Relaxed point defects in Ba7Bi4O (C2/m)

Each is one defect in a periodic cell, named by the atoms that it adds and removes. Nearby atoms may have rearranged, and its site needn't be the most stable one. Unless it was free, the lattice is the bulk crystal's, which may come from another functional.

One interstitial Ni atom (Ba28Bi16NiO4, charge +4, atomic moments summing to 1.6 μB), loosely relaxed in r2SCAN+rVV10:
49
Lattice="0 -11.6177 0 -7.7276 0 9.8146 -10.5777 0 -9.9376" pbc="T T T"
O -10.588 -3.09 -9.886
Ba -11.261 -8.815 -7.625
Ba -11.288 -2.907 -7.496
Bi -9.136 -0.045 -6.556
Bi -9.281 -6.008 -6.378
Ba -7.377 -8.807 -5.42
Ba -7.635 -2.97 -5.344
Ba -12.38 -5.724 -4.57
Ba -12.096 -0.049 -4.6
Bi -10.465 -8.522 -3.563
Bi -10.565 -2.974 -3.291
Ba -8.432 -0.073 -2.571
Bi -15.122 -11.567 -2.226
Bi -5.889 -8.864 -2.216
Ba -8.427 -5.76 -2.206
Bi -15.274 -5.859 -2.141
Bi -6.072 -2.828 -2.07
Ba -13.274 -8.657 -1.531
Ba -3.959 -0.124 -1.505
Ba -13.4 -2.916 -1.424
Ba -4.325 -5.811 -1.341
Ba -9.04 -9.069 -0.179
O -0.171 -9.191 -0.056
Ba -18.204 -0.131 -0.087
O -9.173 0.001 -0.098
Ba -0.2 -5.633 0.005
Ba -9.163 -2.677 0.046
O -8.494 -5.377 0.38
Ba -4.751 -8.789 1.18
Ba -14.11 -11.576 1.26
Ni -7.384 -6.47 1.311
Ba -14.297 -5.834 1.312
Ba -5.239 -2.898 1.516
Bi -12.236 -8.611 1.935
Bi -12.389 -2.92 2.026
Bi -3.087 -0.162 2.056
Bi -3.289 -5.75 2.157
Ba -9.985 -11.528 2.301
Ba -10.052 -5.682 2.483
Bi -7.666 -8.511 3.025
Bi -7.905 -2.385 3.821
Ba -5.776 -11.23 4.417
Ba -6.235 -5.727 4.58
Ba -10.709 -8.705 5.186
Ba -11.11 -3.068 5.343
Bi -8.976 -0.293 5.94
Bi -9.239 -5.825 6.493
Ba -7.099 -8.7 7.549
Ba -6.998 -2.956 7.486

One interstitial Ni atom (Ba28Bi16NiO4), loosely relaxed in r2SCAN+rVV10:
49
Lattice="0 -11.6177 0 -7.7276 0 9.8146 -10.5777 0 -9.9376" pbc="T T T"
Ba -11.206 -8.743 -7.614
Ba -11.172 -2.924 -7.624
Bi -9.137 -5.811 -6.616
Bi -9.133 -0.024 -6.582
Ba -7.599 -8.704 -5.384
Ba -7.562 -2.956 -5.354
Ba -12.122 -5.811 -4.618
Ba -12.126 -0.042 -4.611
Bi -10.57 -8.722 -3.353
Bi -10.513 -2.977 -3.297
Ba -8.496 -0.101 -2.46
Bi -15.19 -5.774 -2.301
Bi -15.155 -11.613 -2.234
Bi -6.018 -8.772 -2.226
Ba -8.431 -5.89 -2.216
Bi -5.962 -2.879 -2.158
Ba -13.41 -8.683 -1.489
Ba -4.166 -11.592 -1.366
Ba -4.248 -5.818 -1.362
Ba -13.345 -2.899 -1.448
Ba -9.197 -9.103 -0.049
O -9.08 -0.094 -0.005
Ba -8.969 -2.877 0.051
O -8.578 -5.534 0.27
Ni -7.645 -6.79 1.238
Ba -14.135 -5.813 1.211
Ba -4.976 -8.606 1.254
Ba -14.097 -0.003 1.263
Ba -4.947 -2.917 1.378
Bi -12.308 -8.704 1.993
Bi -12.294 -2.913 2.042
Bi -3.131 -11.584 2.092
Bi -3.055 -5.774 2.088
Ba -9.799 -0.075 2.404
Ba -9.955 -5.74 2.527
Bi -7.759 -8.659 3.17
Bi -7.693 -2.793 3.423
Ba -6.154 -5.799 4.353
Ba -6.07 -11.491 4.473
Ba -10.805 -8.708 5.238
Ba -10.766 -2.845 5.304
Bi -9.141 -11.529 6.432
Bi -9.218 -5.796 6.429
Ba -7.128 -8.684 7.427
Ba -7.09 -2.923 7.368
O -7.729 -8.401 9.786
Ba -7.742 -5.869 9.78
O -7.722 -2.618 9.757
Ba -7.705 -0.104 9.767

One interstitial Ni atom (Ba28Bi16NiO4, charge -2), loosely relaxed in r2SCAN+rVV10:
49
Lattice="0 -11.6177 0 -7.7276 0 9.8146 -10.5777 0 -9.9376" pbc="T T T"
Ba -10.582 -5.794 -9.901
Ba -11.172 -8.686 -7.539
Ba -11.268 -2.896 -7.49
Bi -9.077 -5.792 -6.602
Bi -9.09 -0.012 -6.624
Ba -7.541 -8.719 -5.408
Ba -7.516 -2.892 -5.36
Ba -12.197 -0.14 -4.714
Ba -12.163 -5.754 -4.636
Bi -10.611 -8.766 -3.457
Bi -10.437 -2.9 -3.363
Ba -8.543 -5.812 -2.432
Ba -8.532 -0.009 -2.42
Ba -13.629 -2.945 -2.251
Bi -15.263 -11.523 -2.154
Bi -6.009 -8.676 -2.174
Bi -15.259 -5.966 -2.094
Bi -6.007 -2.89 -2.092
Ba -4.238 -11.606 -1.363
Ba -13.338 -8.744 -1.447
Ba -4.218 -5.745 -1.341
O -9.15 -11.534 -0.054
O -9.151 -5.892 -0.058
Ba -9.228 -2.908 -0.055
Ba -0.022 -11.577 0.025
Ba -9.16 -8.714 -0.032
O -0.028 -8.72 0.018
O -0.079 -2.944 0.029
Ba -14.01 -5.762 1.227
Ba -14.03 -0.091 1.197
Ba -4.964 -8.631 1.338
Ba -4.84 -2.824 1.604
Bi -3.084 -11.431 2.026
Bi -12.276 -8.735 2.042
Bi -12.263 -2.912 2.001
Bi -3.079 -5.801 2.097
Ba -9.712 -11.568 2.333
Ba -9.662 -5.848 2.347
Bi -7.819 -2.884 3.247
Bi -7.644 -8.694 3.361
Ni -3.436 -3.785 4.055
Ba -6.046 -0.114 4.534
Ba -5.95 -5.598 4.561
Ba -10.777 -2.897 5.233
Ba -10.735 -8.702 5.256
Bi -9.192 -11.614 6.484
Bi -9.192 -5.79 6.484
Ba -7.153 -8.688 7.444
Ba -7.217 -2.898 7.484

One interstitial Ni atom (Ba28Bi16NiO4, charge -1, atomic moments summing to 0.2 μB), loosely relaxed in r2SCAN+rVV10:
49
Lattice="0 -11.6177 0 -7.7276 0 9.8146 -10.5777 0 -9.9376" pbc="T T T"
Ba -11.194 -8.736 -7.611
Ba -11.159 -2.929 -7.615
Bi -9.114 -5.808 -6.619
Bi -9.137 -0.021 -6.61
Ba -7.581 -8.712 -5.379
Ba -7.542 -2.94 -5.358
Ba -12.104 -5.816 -4.588
Ba -12.128 -0.038 -4.624
Bi -10.556 -8.76 -3.4
Bi -10.524 -2.933 -3.356
Ba -8.488 -0.086 -2.45
Bi -15.228 -5.775 -2.312
Bi -15.12 -11.607 -2.224
Bi -6.027 -8.78 -2.208
Ba -8.478 -5.891 -2.204
Bi -5.979 -2.896 -2.144
Ba -13.365 -8.629 -1.485
Ba -4.179 -11.606 -1.391
Ba -4.271 -5.831 -1.358
Ba -13.315 -2.948 -1.434
Ba -9.218 -9.068 -0.058
O -9.125 -0.07 -0.01
Ba -9.032 -2.889 0.072
O -8.532 -5.53 0.273
Ba -14.085 -5.808 1.187
Ba -4.972 -8.605 1.256
Ni -7.618 -6.786 1.256
Ba -14.076 -0.009 1.273
Ba -4.957 -2.93 1.385
Bi -12.313 -8.724 2.022
Bi -3.138 -11.591 2.079
Bi -3.052 -5.775 2.107
Bi -12.281 -2.888 2.067
Ba -9.822 -0.076 2.406
Ba -9.986 -5.751 2.484
Bi -7.75 -8.672 3.179
Bi -7.691 -2.788 3.421
Ba -6.165 -5.792 4.346
Ba -6.061 -11.499 4.482
Ba -10.819 -8.729 5.24
Ba -10.775 -2.831 5.305
Bi -9.135 -11.528 6.442
Bi -9.248 -5.799 6.424
Ba -7.12 -8.685 7.425
Ba -7.096 -2.921 7.365
O -7.722 -8.398 9.786
Ba -7.74 -5.864 9.786
O -7.731 -2.626 9.755
Ba -7.693 -0.107 9.762

One interstitial Ni atom (Ba28Bi16NiO4, charge +1, atomic moments summing to 0.9 μB), loosely relaxed in r2SCAN+rVV10:
49
Lattice="0 -11.6177 0 -7.7276 0 9.8146 -10.5777 0 -9.9376" pbc="T T T"
Ba -11.131 -8.748 -7.569
Ba -11.159 -2.93 -7.599
Bi -9.135 -5.822 -6.592
Bi -9.11 -0.027 -6.564
Ba -7.572 -8.707 -5.363
Ba -7.554 -2.959 -5.368
Ba -12.143 -5.812 -4.621
Ba -12.13 -0.05 -4.602
Bi -10.583 -8.724 -3.386
Bi -10.532 -2.981 -3.32
Ba -8.501 -0.117 -2.501
Bi -15.165 -11.602 -2.25
Ba -8.476 -5.879 -2.278
Bi -15.188 -5.772 -2.271
Bi -6.028 -8.744 -2.154
Bi -5.975 -2.882 -2.165
Ba -13.409 -8.681 -1.501
Ba -13.353 -2.889 -1.451
Ba -4.171 -11.611 -1.394
Ba -4.254 -5.805 -1.381
Ba -9.23 -9.137 -0.104
O -0.004 -8.411 -0.005
Ba -0.035 -5.863 -0.026
Ba -8.991 -2.86 0.035
O -9.126 -0.091 -0.036
O -8.625 -5.585 0.262
Ni -7.591 -6.753 1.225
Ba -14.138 -5.807 1.225
Ba -14.092 -11.599 1.264
Ba -4.799 -8.725 1.25
Ba -4.945 -2.919 1.374
Bi -12.29 -8.687 2.008
Bi -12.3 -2.894 2.047
Bi -3.104 -5.8 2.098
Bi -3.102 -0.026 2.107
Ba -9.813 -0.09 2.392
Ba -10 -5.687 2.554
Bi -7.71 -8.598 3.086
Bi -7.698 -2.803 3.405
Ba -6.131 -5.761 4.416
Ba -6.081 -11.501 4.465
Ba -10.824 -8.689 5.261
Ba -10.772 -2.823 5.318
Bi -9.14 -11.502 6.4
Bi -9.211 -5.793 6.415
Ba -7.1 -2.916 7.395
Ba -7.131 -8.682 7.464
O -7.737 -2.632 9.774
Ba -7.704 -0.103 9.782

One interstitial Ni atom (Ba28Bi16NiO4, charge +3, atomic moments summing to 1 μB), loosely relaxed in r2SCAN+rVV10:
49
Lattice="0 -11.6177 0 -7.7276 0 9.8146 -10.5777 0 -9.9376" pbc="T T T"
Ba -11.178 -8.743 -7.657
Ba -11.228 -2.88 -7.543
Bi -9.203 -5.826 -6.634
Bi -9.119 -0.018 -6.568
Ba -7.563 -8.669 -5.377
Ba -7.625 -2.971 -5.388
Ba -12.144 -5.853 -4.616
Ba -12.07 -0.04 -4.578
Bi -10.505 -8.701 -3.358
Bi -10.519 -2.999 -3.282
Ba -8.448 -0.09 -2.546
Bi -15.128 -11.591 -2.238
Bi -5.904 -8.845 -2.211
Bi -15.217 -5.846 -2.239
Ba -8.453 -5.812 -2.196
Bi -6.044 -2.846 -2.074
Ba -13.323 -8.686 -1.479
Ba -13.377 -2.922 -1.476
Ba -3.958 -0.113 -1.515
Ba -4.272 -5.804 -1.338
O -0.12 -9.168 -0.095
Ba -9.074 -9.107 -0.143
Ba -18.196 -0.091 -0.11
O -9.137 -0.042 -0.068
Ba -0.155 -5.583 -0.032
O -0.021 -3.049 -0.016
Ba -9.119 -2.723 0.03
O -8.498 -5.394 0.384
Ba -4.772 -8.742 1.182
Ba -14.206 -5.794 1.203
Ba -14.098 -11.569 1.268
Ni -7.476 -6.569 1.331
Ba -5.174 -2.862 1.51
Bi -12.249 -8.626 1.999
Bi -12.326 -2.897 2.012
Bi -3.072 -0.095 2.036
Bi -3.223 -5.733 2.131
Ba -9.975 -11.549 2.307
Ba -10.064 -5.693 2.518
Bi -7.664 -8.543 3.066
Bi -7.874 -2.378 3.805
Ba -5.754 -11.212 4.399
Ba -6.184 -5.723 4.53
Ba -10.765 -8.717 5.208
Ba -11.1 -3.055 5.344
Bi -8.959 -0.281 5.929
Bi -9.238 -5.812 6.421
Ba -6.983 -2.945 7.435
Ba -7.087 -8.654 7.496

One interstitial Fe atom (Ba28Bi16FeO4, charge +2, atomic moments summing to 3.6 μB), loosely relaxed in r2SCAN+rVV10:
49
Lattice="0 -11.6177 0 -7.7276 0 9.8146 -10.5777 0 -9.9376" pbc="T T T"
Ba -11.071 -2.914 -7.46
Ba -11.156 -8.824 -7.431
Bi -9.148 -0.033 -6.609
Bi -9.061 -5.837 -6.538
Ba -7.519 -8.761 -5.369
Ba -7.517 -2.892 -5.354
Ba -12.217 -5.8 -4.727
Ba -12.235 -0.034 -4.597
Bi -10.643 -8.706 -3.483
Bi -10.623 -2.925 -3.444
Ba -8.615 -11.591 -2.456
Ba -8.681 -5.762 -2.469
Bi -6.077 -8.825 -2.16
Bi -15.078 -5.81 -2.227
Bi -15.195 -0.024 -2.18
Bi -6.104 -2.827 -2.146
Ba -4.619 -5.834 -1.483
Ba -13.328 -8.721 -1.418
Ba -13.324 -2.905 -1.414
Ba -4.211 -0.01 -1.401
Fe -1.777 -4.226 -0.493
O -18.198 -8.933 -0.087
Ba -9.143 -8.68 -0.064
O -9.165 -6.152 -0.099
O -0.512 -2.967 -0.128
Ba -9.157 -2.7 -0.062
Ba -0.12 -11.544 0.025
Ba -17.825 -6.38 -0.019
O -9.17 -0.194 -0.035
Ba -14.09 -11.601 1.284
Ba -4.909 -8.6 1.336
Ba -4.962 -2.812 1.343
Ba -13.951 -5.786 1.353
Bi -2.901 -5.644 1.698
Bi -3.166 -11.531 2.117
Bi -12.24 -8.717 2.099
Bi -12.241 -2.856 2.073
Ba -9.739 -5.765 2.213
Ba -9.762 -11.531 2.366
Bi -7.684 -8.586 3.371
Bi -7.716 -2.9 3.361
Ba -6.107 -11.576 4.467
Ba -6.259 -5.733 4.659
Ba -10.732 -8.613 5.334
Ba -10.76 -2.881 5.29
Bi -9.167 -11.586 6.423
Bi -9.232 -5.68 6.925
Ba -7.07 -8.864 7.362
Ba -7.005 -2.797 7.411

One interstitial Fe atom (Ba28Bi16FeO4, charge +4, atomic moments summing to 2.4 μB), loosely relaxed in r2SCAN+rVV10:
49
Lattice="0 -11.6177 0 -7.7276 0 9.8146 -10.5777 0 -9.9376" pbc="T T T"
Ba -11.176 -2.856 -7.53
Ba -11.227 -8.751 -7.428
Bi -9.157 -11.614 -6.631
Bi -9.116 -5.641 -6.379
Ba -7.555 -8.74 -5.357
Ba -7.362 -2.756 -5.405
Ba -12.362 -5.87 -4.702
Ba -12.206 -0.006 -4.631
Bi -10.574 -3.049 -3.635
Bi -10.65 -8.694 -3.487
Ba -8.606 -11.599 -2.453
Ba -8.635 -5.823 -2.438
Bi -15.099 -5.747 -2.214
Bi -6.07 -2.804 -2.157
Bi -15.144 -0.029 -2.187
Bi -6.128 -8.866 -2.131
Ba -4.675 -5.86 -1.488
Ba -13.228 -2.896 -1.478
Ba -4.155 -11.615 -1.448
Ba -13.346 -8.698 -1.421
Fe -1.855 -4.397 -0.48
Ba -18.245 -11.335 -0.114
O -18.112 -8.817 -0.052
Ba -9.217 -8.679 -0.069
O -9.144 -6.151 -0.054
O -0.454 -3.292 -0.119
Ba -9.096 -2.767 -0.063
O -9.216 -0.26 -0.067
Ba -17.782 -6.232 0.046
Ba -14.053 -11.596 1.29
Ba -5.003 -8.682 1.347
Ba -4.98 -2.809 1.32
Ba -13.997 -5.747 1.407
Bi -3.005 -5.698 1.748
Bi -12.197 -2.881 2.038
Bi -3.107 -11.533 2.062
Bi -12.284 -8.679 2.102
Ba -9.819 -11.579 2.314
Ba -9.77 -5.779 2.253
Bi -7.721 -2.882 3.386
Bi -7.743 -8.735 3.519
Ba -5.957 -0.041 4.474
Ba -6.243 -5.725 4.622
Ba -10.878 -8.592 5.348
Ba -10.749 -2.9 5.3
Bi -9.103 -11.488 6.355
Bi -9.237 -5.714 6.903
Ba -7.02 -8.725 7.363
Ba -7.026 -2.863 7.458

One interstitial Fe atom (Ba28Bi16FeO4, charge -2, atomic moments summing to 2.5 μB), loosely relaxed in r2SCAN+rVV10:
49
Lattice="0 -11.6177 0 -7.7276 0 9.8146 -10.5777 0 -9.9376" pbc="T T T"
Ba -11.152 -8.736 -7.574
Ba -11.168 -2.945 -7.596
Bi -9.086 -5.828 -6.582
Bi -9.132 -0.01 -6.608
Ba -7.548 -8.728 -5.358
Ba -7.551 -2.927 -5.383
Ba -12.185 -11.603 -4.656
Ba -12.162 -5.864 -4.61
Bi -10.53 -8.764 -3.417
Bi -10.563 -2.917 -3.411
Ba -8.518 -0.105 -2.459
Ba -8.518 -5.86 -2.325
Bi -15.253 -5.731 -2.256
Bi -6.013 -2.9 -2.184
Bi -15.145 -0.043 -2.194
Bi -6.04 -8.791 -2.127
Ba -13.408 -8.635 -1.589
Ba -13.286 -2.95 -1.414
Ba -4.193 -0.028 -1.393
Ba -4.331 -5.84 -1.307
Ba -9.279 -9.079 -0.093
O -18.292 -8.39 -0.125
O -9.155 -0.084 -0.022
Ba -9.056 -2.862 0.058
O -8.531 -5.473 0.187
Fe -7.52 -6.595 1.166
Ba -14.07 -5.803 1.22
Ba -14.078 -0.002 1.259
Ba -4.787 -8.69 1.365
Ba -5.033 -3.012 1.362
Bi -12.315 -8.73 2
Bi -3.125 -0.11 2.028
Bi -3.018 -5.756 2.093
Bi -12.267 -2.87 2.102
Ba -9.785 -0.07 2.413
Ba -9.984 -5.735 2.541
Bi -7.734 -8.626 3.09
Bi -7.681 -2.764 3.476
Ba -6.136 -5.809 4.385
Ba -6.023 -11.43 4.501
Ba -10.836 -8.723 5.261
Ba -10.768 -2.848 5.33
Bi -9.137 -11.503 6.448
Bi -9.27 -5.823 6.444
Ba -7.078 -2.927 7.378
Ba -7.102 -8.677 7.457
Ba -7.753 -5.838 9.788
O -7.734 -2.667 9.765
Ba -7.7 -0.14 9.781

One interstitial Fe atom (Ba28Bi16FeO4, charge -1, atomic moments summing to 3.8 μB), loosely relaxed in r2SCAN+rVV10:
49
Lattice="0 -11.6177 0 -7.7276 0 9.8146 -10.5777 0 -9.9376" pbc="T T T"
Ba -11.143 -8.752 -7.592
Ba -11.158 -2.996 -7.557
Bi -9.157 -0.031 -6.6
Bi -9.075 -5.839 -6.53
Ba -7.498 -8.79 -5.369
Ba -7.495 -2.878 -5.394
Ba -12.154 -5.848 -4.611
Ba -12.173 -0.024 -4.645
Bi -10.576 -8.749 -3.377
Bi -10.587 -2.933 -3.382
Ba -8.509 -5.824 -2.489
Ba -8.528 -0.075 -2.497
Bi -15.207 -5.819 -2.31
Bi -6.043 -2.948 -2.158
Bi -15.166 -0.016 -2.206
Bi -6.068 -8.74 -2.121
Ba -13.392 -8.711 -1.486
Ba -13.389 -2.93 -1.481
Ba -4.267 -0.037 -1.433
Ba -4.28 -5.85 -1.337
O -18.263 -8.449 -0.129
O -18.285 -2.774 -0.131
Ba -9.105 -9.013 -0.043
Ba -0.012 -5.871 -0.009
Ba -9.058 -2.83 -0.019
O -9.133 -0.006 -0.034
O -8.799 -5.572 0.083
Fe -7.11 -6.001 0.735
Ba -14.152 -5.839 1.205
Ba -4.923 -8.699 1.357
Ba -4.996 -3.077 1.355
Ba -14.039 -0.029 1.359
Bi -12.277 -8.675 1.955
Bi -12.273 -3 1.957
Bi -3.003 -5.86 2.14
Bi -3.179 -0.074 2.084
Ba -9.841 -0.078 2.396
Ba -9.92 -5.819 2.477
Bi -7.768 -8.764 3.287
Bi -7.762 -2.889 3.376
Ba -6.178 -5.85 4.388
Ba -6.127 -0.007 4.506
Ba -10.83 -8.836 5.257
Ba -10.848 -2.85 5.275
Bi -9.256 -5.847 6.406
Bi -9.146 -0.018 6.521
Ba -7.146 -8.755 7.444
Ba -7.162 -2.981 7.394
Ba -7.712 -0.185 9.791

One interstitial Fe atom (Ba28Bi16FeO4, charge +1, atomic moments summing to 3.1 μB), loosely relaxed in r2SCAN+rVV10:
49
Lattice="0 -11.6177 0 -7.7276 0 9.8146 -10.5777 0 -9.9376" pbc="T T T"
Ba -11.131 -2.924 -7.474
Ba -11.186 -8.836 -7.439
Bi -9.066 -5.814 -6.57
Bi -9.13 -0.039 -6.596
Ba -7.529 -8.743 -5.378
Ba -7.513 -2.898 -5.352
Ba -12.192 -5.811 -4.67
Ba -12.229 -0.031 -4.582
Bi -10.639 -8.714 -3.472
Bi -10.621 -2.924 -3.437
Ba -8.599 -11.599 -2.465
Ba -8.657 -5.778 -2.445
Bi -6.042 -8.81 -2.168
Bi -15.096 -5.808 -2.22
Bi -15.183 -0.036 -2.207
Bi -6.1 -2.865 -2.147
Ba -13.355 -8.724 -1.445
Ba -4.495 -5.821 -1.429
Ba -13.333 -2.914 -1.425
Ba -4.192 -0.061 -1.406
Fe -1.757 -4.011 -0.451
O -18.22 -8.878 -0.094
Ba -9.151 -8.715 -0.051
O -9.163 -6.157 -0.09
Ba -9.131 -2.684 -0.065
O -0.536 -2.695 -0.132
Ba -0.125 -11.533 0.005
Ba -17.986 -6.327 -0.04
O -9.174 -0.154 -0.036
Ba -4.933 -8.651 1.34
Ba -13.961 -5.787 1.34
Ba -4.872 -2.857 1.322
Ba -14.081 0.001 1.287
Bi -2.97 -5.733 1.846
Bi -12.262 -8.721 2.082
Bi -12.237 -2.868 2.097
Bi -3.173 -11.533 2.171
Ba -9.718 -5.781 2.221
Ba -9.776 -11.546 2.387
Bi -7.678 -2.903 3.334
Bi -7.692 -8.604 3.353
Ba -6.107 -11.581 4.471
Ba -6.166 -5.749 4.586
Ba -10.763 -8.647 5.306
Ba -10.729 -2.939 5.338
Bi -9.188 -11.585 6.383
Bi -9.189 -5.747 6.832
Ba -7.08 -8.858 7.36
Ba -7.071 -2.865 7.384
